Relaxed point defects in Bi2SnSe4 (R-3m)

Each is one defect in a periodic cell, named by the atoms that it adds and removes. Nearby atoms may have rearranged, and its site needn't be the most stable one. Unless it was free, the lattice is the bulk crystal's, which may come from another functional.

V in place of one Sn atom (Bi14Se28Sn6V, charge +1, atomic moments summing to 1.9 μB), relaxed in r2SCAN+rVV10:
49
Lattice="-10.419 3.6093 0 -2.0838 10.8278 0 0 -4.8124 -13.233" pbc="T T T"
Sn -6.289 -1.203 -13.231
Sn -4.14 2.431 -13.222
Sn -10.45 6.044 -13.231
Se -8.523 -0.108 -11.682
Se -2.078 3.828 -11.663
Se -3.968 7.082 -11.698
Se -4.163 -0.006 -11.481
Se -10.422 3.616 -11.478
Se -6.249 3.604 -11.492
Se -8.322 7.207 -11.489
Bi -10.397 1.18 -9.566
Bi -6.213 1.226 -9.562
Bi -4.16 4.83 -9.584
Bi -10.45 8.405 -9.583
Bi -6.295 8.426 -9.564
Bi -2.072 1.155 -9.544
Bi -8.331 4.812 -9.536
Se -2.058 -1.164 -8.018
Se -8.331 2.373 -8.007
Se -4.194 2.401 -8.02
Se -10.41 6.041 -8
Se -6.219 6.038 -8.002
Se -2.072 6.014 -7.997
Se -8.293 9.599 -8.039
Se -4.206 0.02 -5.205
Se -10.424 3.607 -5.247
Se -6.278 3.581 -5.243
Se -2.087 3.578 -5.244
Se -8.302 7.219 -5.226
Se -4.167 7.245 -5.239
Se -10.439 10.784 -5.226
Bi -6.204 1.194 -3.678
Bi -2.047 1.212 -3.661
Bi -8.336 4.79 -3.659
Bi -4.168 4.807 -3.707
Bi -6.283 8.394 -3.681
Bi -2.099 8.438 -3.678
Bi -10.425 8.462 -3.698
Se -4.175 2.412 -1.752
Se -2.075 6.004 -1.764
Se -8.334 9.626 -1.761
Se -6.247 6.016 -1.749
Se -10.42 5.793 -1.58
Se -3.974 9.727 -1.561
Se -8.529 2.537 -1.545
Sn -2.047 3.576 -0.012
Sn -8.358 7.188 -0.02
Sn -6.206 10.822 -0.013
V -12.5 14.433 -0.001

V in place of one Sn atom (Bi14Se28Sn6V, atomic moments summing to 2.6 μB), relaxed in r2SCAN+rVV10:
49
Lattice="-10.419 3.6093 0 -2.0838 10.8278 0 0 -4.8124 -13.233" pbc="T T T"
Sn -6.304 -1.206 -13.229
Se -8.478 -0.075 -11.618
Se -2.081 3.793 -11.637
Se -4.004 7.111 -11.637
Se -4.158 0 -11.482
Se -10.42 3.611 -11.476
Se -6.25 3.608 -11.479
Se -8.323 7.203 -11.476
Bi -10.392 1.19 -9.572
Bi -6.22 1.221 -9.562
Bi -4.157 4.837 -9.59
Bi -10.446 8.408 -9.588
Bi -6.28 8.439 -9.572
Bi -2.08 1.163 -9.535
Bi -8.326 4.82 -9.534
Se -2.067 -1.162 -8.006
Se -8.309 2.386 -7.997
Se -4.189 2.401 -8.014
Se -10.415 6.033 -7.996
Se -6.219 6.046 -8.003
Se -2.067 6.014 -7.998
Se -8.293 9.601 -8.039
Se -4.204 0.018 -5.203
Se -10.43 3.605 -5.246
Se -6.278 3.573 -5.239
Se -2.083 3.587 -5.247
Se -8.308 7.219 -5.229
Se -4.187 7.233 -5.245
Se -10.43 10.781 -5.238
Bi -6.218 1.18 -3.671
Bi -2.05 1.211 -3.655
Bi -8.34 4.782 -3.653
Bi -4.171 4.8 -3.708
Bi -6.277 8.398 -3.68
Bi -2.104 8.43 -3.672
Bi -10.417 8.455 -3.707
Se -4.174 2.416 -1.768
Se -6.248 6.011 -1.764
Se -2.077 6.008 -1.768
Se -8.338 9.619 -1.762
Se -8.493 2.51 -1.606
Se -10.415 5.826 -1.606
Se -4.018 9.695 -1.625
V -10.416 3.607 -0.004
Sn -2.045 3.562 -0.001
Sn -8.363 7.173 -0.011
Sn -4.135 7.259 0.001
Sn -6.192 10.826 -0.015
Sn -10.452 10.869 -0.01

V in place of one Sn atom (Bi14Se28Sn6V, charge +2, atomic moments summing to 1.1 μB), loosely relaxed in r2SCAN+rVV10:
49
Lattice="-10.419 3.6093 0 -2.0838 10.8278 0 0 -4.8124 -13.233" pbc="T T T"
Sn -6.288 -1.204 -13.226
Sn -4.151 2.433 -13.223
Sn -10.448 6.041 -13.219
Se -3.94 7.081 -11.753
Se -8.524 -0.127 -11.706
Se -2.064 3.839 -11.685
Se -4.17 -0.012 -11.493
Se -10.444 3.632 -11.499
Se -6.252 3.611 -11.501
Se -8.325 7.207 -11.499
Bi -10.393 1.173 -9.567
Bi -6.211 1.233 -9.56
Bi -4.159 4.827 -9.586
Bi -10.453 8.414 -9.579
Bi -6.3 8.426 -9.556
Bi -2.063 1.153 -9.54
Bi -8.332 4.807 -9.532
Se -2.051 -1.177 -8.024
Se -8.34 2.364 -8.006
Se -4.199 2.431 -8.016
Se -10.416 6.041 -7.997
Se -6.216 6.021 -8.006
Se -2.083 6.02 -7.99
Se -8.287 9.608 -8.032
Se -10.42 3.603 -5.252
Se -4.214 0.019 -5.213
Se -6.287 3.601 -5.237
Se -2.086 3.583 -5.246
Se -8.305 7.193 -5.228
Se -4.163 7.259 -5.238
Se -10.453 10.8 -5.218
Bi -6.204 1.199 -3.686
Bi -2.051 1.21 -3.668
Bi -8.343 4.798 -3.658
Bi -4.172 4.817 -3.709
Bi -6.291 8.39 -3.69
Bi -10.441 8.47 -3.703
Bi -2.109 8.451 -3.678
Se -4.176 2.417 -1.746
Se -6.249 6.015 -1.745
Se -2.058 5.99 -1.745
Se -8.331 9.635 -1.747
Se -10.438 5.785 -1.558
Se -8.563 2.544 -1.49
Se -3.979 9.748 -1.539
V -0.006 0.002 -0.003
Sn -2.053 3.584 -0.025
Sn -8.355 7.191 -0.021
Sn -6.215 10.826 -0.02

V in place of one Sn atom (Bi14Se28Sn6V, charge +4, atomic moments summing to 0.7 μB), relaxed in r2SCAN+rVV10:
49
Lattice="-10.419 3.6093 0 -2.0838 10.8278 0 0 -4.8124 -13.233" pbc="T T T"
Sn -4.154 2.434 -13.229
Se -8.616 -0.152 -11.789
Se -2.086 3.896 -11.786
Se -3.91 7.049 -11.781
Se -4.177 0.065 -11.562
Se -10.391 3.623 -11.535
Se -6.276 3.575 -11.529
Se -8.29 7.22 -11.549
Bi -10.403 1.204 -9.572
Bi -8.34 4.816 -9.552
Bi -4.15 4.84 -9.584
Bi -10.437 8.398 -9.561
Bi -6.296 8.407 -9.56
Bi -6.224 1.226 -9.548
Bi -2.068 1.162 -9.549
Se -2.056 -1.149 -8.035
Se -8.349 2.396 -8.019
Se -4.196 2.417 -8.037
Se -6.193 6.038 -8.022
Se -2.064 6.024 -8.014
Se -10.416 6.057 -8.005
Se -8.308 9.571 -8.038
Se -4.189 0.049 -5.205
Se -10.429 3.598 -5.229
Se -6.302 3.58 -5.222
Se -2.081 3.562 -5.239
Se -8.301 7.204 -5.207
Se -4.15 7.224 -5.224
Se -10.443 10.77 -5.206
Bi -6.2 1.21 -3.681
Bi -2.057 1.227 -3.68
Bi -8.349 4.78 -3.658
Bi -4.163 4.804 -3.694
Bi -6.275 8.396 -3.699
Bi -2.091 8.416 -3.671
Bi -10.432 8.454 -3.691
Se -4.204 2.397 -1.696
Se -6.216 6.045 -1.711
Se -2.104 5.997 -1.709
Se -8.324 9.559 -1.68
Se -8.585 2.566 -1.466
Se -10.41 5.728 -1.464
Se -3.878 9.772 -1.447
Sn -6.286 3.612 -0.007
Sn -2.062 3.587 -0.007
Sn -8.346 7.181 -0.011
Sn -10.433 10.844 -0.01
Sn -6.213 10.823 -0.001
V -2.088 10.812 -0.004

V in place of one Sn atom (Bi14Se28Sn6V, charge +4, atomic moments summing to 0.3 μB), relaxed in HSE06:
49
Lattice="-10.419 3.6093 0 -2.0838 10.8278 0 0 -4.8124 -13.233" pbc="T T T"
Sn -4.132 2.463 -13.217
Se -8.514 -0.091 -11.778
Se -2.129 3.794 -11.699
Se -4.024 7.066 -11.728
Se -4.243 0.094 -11.623
Se -6.284 3.594 -11.628
Se -8.248 7.256 -11.609
Se -10.345 3.554 -11.528
Bi -10.386 1.249 -9.567
Bi -6.219 1.21 -9.593
Bi -2.098 1.182 -9.601
Bi -8.335 4.831 -9.562
Bi -4.122 4.862 -9.62
Bi -10.436 8.399 -9.601
Bi -6.27 8.408 -9.578
Se -2.046 -1.128 -8.089
Se -8.339 2.449 -8.068
Se -4.17 2.375 -8.125
Se -2.049 5.992 -8.084
Se -10.43 6.057 -8.095
Se -6.214 6.093 -8.071
Se -8.318 9.599 -8.122
Se -6.287 3.535 -5.17
Se -10.438 3.619 -5.152
Se -2.071 3.565 -5.155
Se -4.157 7.16 -5.181
Se -10.449 10.754 -5.156
Se -4.178 0.023 -5.12
Se -8.327 7.238 -5.116
Bi -6.222 1.209 -3.668
Bi -4.165 4.798 -3.683
Bi -2.106 8.368 -3.676
Bi -2.065 1.222 -3.641
Bi -8.375 4.757 -3.618
Bi -10.405 8.432 -3.65
Bi -6.282 8.402 -3.643
Se -2.156 6.054 -1.705
Se -4.242 2.354 -1.631
Se -6.208 6.032 -1.615
Se -8.244 9.528 -1.63
Se -8.49 2.553 -1.51
Se -10.37 5.834 -1.54
Se -3.984 9.714 -1.474
V -10.415 3.614 -0.006
Sn -6.332 3.61 -0.014
Sn -2.049 3.583 -0.007
Sn -8.358 7.167 -0.027
Sn -10.455 10.844 0
Sn -6.165 10.818 0.001

V in place of one Sn atom (Bi14Se28Sn6V, charge +3), relaxed in HSE06:
49
Lattice="-10.419 3.6093 0 -2.0838 10.8278 0 0 -4.8124 -13.233" pbc="T T T"
Sn -6.289 -1.204 -13.231
Sn -4.148 2.414 -13.219
Se -8.618 -0.163 -11.793
Se -2.062 3.935 -11.788
Se -3.876 7.04 -11.803
Se -4.175 0.009 -11.525
Se -6.269 3.59 -11.517
Se -10.437 3.656 -11.511
Se -8.308 7.2 -11.514
Bi -2.065 1.148 -9.567
Bi -10.397 1.188 -9.593
Bi -6.214 1.254 -9.585
Bi -8.342 4.821 -9.582
Bi -4.167 4.838 -9.607
Bi -10.45 8.423 -9.607
Bi -6.317 8.422 -9.593
Se -2.046 -1.161 -8.085
Se -8.355 2.373 -8.078
Se -4.214 2.441 -8.077
Se -6.201 6.029 -8.081
Se -2.078 6.019 -8.06
Se -10.413 6.075 -8.076
Se -8.305 9.586 -8.101
Se -2.08 3.543 -5.168
Se -10.41 3.598 -5.181
Se -6.29 3.591 -5.161
Se -8.288 7.184 -5.163
Se -4.145 7.246 -5.165
Se -10.455 10.783 -5.152
Se -4.192 0.027 -5.144
Bi -6.174 1.193 -3.65
Bi -4.166 4.799 -3.666
Bi -6.284 8.369 -3.666
Bi -10.434 8.467 -3.669
Bi -2.042 1.209 -3.634
Bi -8.335 4.782 -3.634
Bi -2.091 8.429 -3.648
Se -4.18 2.411 -1.731
Se -6.221 6.027 -1.722
Se -2.058 5.972 -1.731
Se -8.326 9.621 -1.718
Se -10.437 5.691 -1.474
Se -8.625 2.578 -1.443
Se -3.877 9.783 -1.437
Sn -2.045 3.582 -0.021
Sn -8.358 7.195 -0.019
Sn -6.213 10.829 -0.007
V -2.098 10.804 -0.001
Sn -10.444 10.852 -0.006

V in place of one Sn atom (Bi14Se28Sn6V, charge +2, atomic moments summing to 1.1 μB), relaxed in HSE06:
49
Lattice="-10.419 3.6093 0 -2.0838 10.8278 0 0 -4.8124 -13.233" pbc="T T T"
Sn -6.3 -1.197 -13.219
Sn -4.158 2.44 -13.22
Sn -10.438 6.058 -13.225
Se -8.515 -0.122 -11.693
Se -2.07 3.829 -11.688
Se -3.958 7.057 -11.733
Se -4.186 -0.004 -11.487
Se -10.452 3.621 -11.516
Se -6.255 3.628 -11.498
Se -8.299 7.229 -11.505
Bi -2.058 1.149 -9.564
Bi -10.387 1.19 -9.56
Bi -6.205 1.227 -9.568
Bi -4.162 4.829 -9.599
Bi -10.452 8.398 -9.604
Bi -6.295 8.435 -9.575
Bi -8.334 4.8 -9.543
Se -2.046 -1.161 -8.055
Se -4.191 2.41 -8.07
Se -6.221 6.026 -8.058
Se -8.298 9.595 -8.088
Se -8.327 2.388 -8.041
Se -10.421 6.035 -8.045
Se -2.069 6.019 -8.048
Se -4.205 0.031 -5.157
Se -10.433 3.603 -5.195
Se -6.283 3.598 -5.185
Se -2.081 3.591 -5.198
Se -8.313 7.214 -5.175
Se -4.176 7.236 -5.203
Se -10.457 10.785 -5.188
Bi -6.208 1.19 -3.668
Bi -4.171 4.826 -3.699
Bi -6.298 8.397 -3.678
Bi -2.115 8.435 -3.683
Bi -10.446 8.474 -3.679
Bi -2.053 1.226 -3.641
Bi -8.341 4.794 -3.645
Se -8.314 9.63 -1.754
Se -4.202 2.393 -1.741
Se -6.247 5.999 -1.747
Se -2.052 5.999 -1.729
Se -10.434 5.795 -1.554
Se -8.544 2.566 -1.513
Se -3.988 9.747 -1.548
V -0.001 0 -0.004
Sn -2.065 3.566 -0.019
Sn -8.346 7.185 -0.023
Sn -6.203 10.82 -0.026

V in place of one Sn atom (Bi14Se28Sn6V, charge +1, atomic moments summing to 1.8 μB), relaxed in HSE06:
49
Lattice="-10.419 3.6093 0 -2.0838 10.8278 0 0 -4.8124 -13.233" pbc="T T T"
Sn -6.292 -1.202 -13.227
Sn -4.14 2.436 -13.223
Se -8.537 -0.11 -11.679
Se -2.075 3.84 -11.667
Se -3.954 7.075 -11.698
Se -4.159 -0.001 -11.477
Se -10.424 3.617 -11.479
Se -6.25 3.601 -11.487
Se -8.321 7.207 -11.481
Bi -2.072 1.149 -9.558
Bi -10.39 1.186 -9.577
Bi -6.208 1.227 -9.578
Bi -8.332 4.814 -9.552
Bi -4.162 4.833 -9.598
Bi -10.449 8.403 -9.599
Bi -6.298 8.431 -9.578
Se -2.054 -1.163 -8.068
Se -8.321 2.381 -8.059
Se -4.198 2.406 -8.074
Se -10.412 6.041 -8.055
Se -6.217 6.037 -8.056
Se -2.072 6.013 -8.052
Se -8.295 9.597 -8.094
Se -10.426 3.606 -5.19
Se -6.28 3.582 -5.183
Se -2.084 3.579 -5.185
Se -8.3 7.213 -5.166
Se -4.176 7.239 -5.183
Se -10.443 10.782 -5.172
Se -4.202 0.023 -5.146
Bi -6.2 1.188 -3.664
Bi -4.165 4.805 -3.692
Bi -6.289 8.392 -3.666
Bi -2.106 8.433 -3.666
Bi -10.425 8.47 -3.684
Bi -2.047 1.216 -3.644
Bi -8.336 4.786 -3.645
Se -4.177 2.413 -1.762
Se -6.247 6.018 -1.757
Se -2.072 6.003 -1.766
Se -8.338 9.621 -1.767
Se -10.421 5.784 -1.58
Se -3.962 9.729 -1.565
Se -8.542 2.544 -1.546
V -10.416 3.607 -0.005
Sn -2.049 3.572 -0.012
Sn -8.357 7.183 -0.022
Sn -6.204 10.821 -0.018
Sn -10.447 10.861 0

V in place of one Sn atom (Bi14Se28Sn6V, atomic moments summing to 2.6 μB), relaxed in HSE06:
49
Lattice="-10.419 3.6093 0 -2.0838 10.8278 0 0 -4.8124 -13.233" pbc="T T T"
Sn -2.043 -1.254 -13.231
Sn -6.306 -1.203 -13.228
Sn -4.132 2.449 -13.23
Se -8.469 -0.068 -11.605
Se -2.081 3.782 -11.623
Se -4.016 7.115 -11.622
Se -4.159 -0.001 -11.478
Se -10.42 3.61 -11.474
Se -6.249 3.608 -11.479
Se -8.324 7.207 -11.473
Bi -10.389 1.191 -9.588
Bi -6.215 1.227 -9.575
Bi -2.084 1.159 -9.55
Bi -8.324 4.822 -9.55
Bi -4.161 4.839 -9.606
Bi -10.45 8.407 -9.604
Bi -6.282 8.443 -9.583
Se -2.058 -1.164 -8.058
Se -8.311 2.393 -8.052
Se -4.187 2.405 -8.065
Se -10.413 6.032 -8.053
Se -6.221 6.046 -8.055
Se -2.069 6.015 -8.055
Se -8.299 9.604 -8.094
Se -4.199 0.016 -5.15
Se -10.428 3.604 -5.19
Se -6.277 3.573 -5.188
Se -2.084 3.587 -5.19
Se -8.311 7.214 -5.178
Se -4.186 7.226 -5.192
Se -10.439 10.783 -5.185
Bi -6.215 1.176 -3.659
Bi -4.173 4.798 -3.693
Bi -6.282 8.393 -3.668
Bi -2.108 8.429 -3.654
Bi -10.414 8.46 -3.692
Bi -2.047 1.212 -3.639
Bi -8.337 4.78 -3.637
Se -4.173 2.413 -1.769
Se -6.248 6.011 -1.765
Se -2.077 6.01 -1.769
Se -8.338 9.62 -1.765
Se -8.48 2.504 -1.621
Se -10.416 5.837 -1.62
Se -4.028 9.688 -1.637
V -10.416 3.606 -0.005
Sn -8.365 7.171 -0.013
Sn -6.19 10.823 -0.015
Sn -10.454 10.873 -0.012
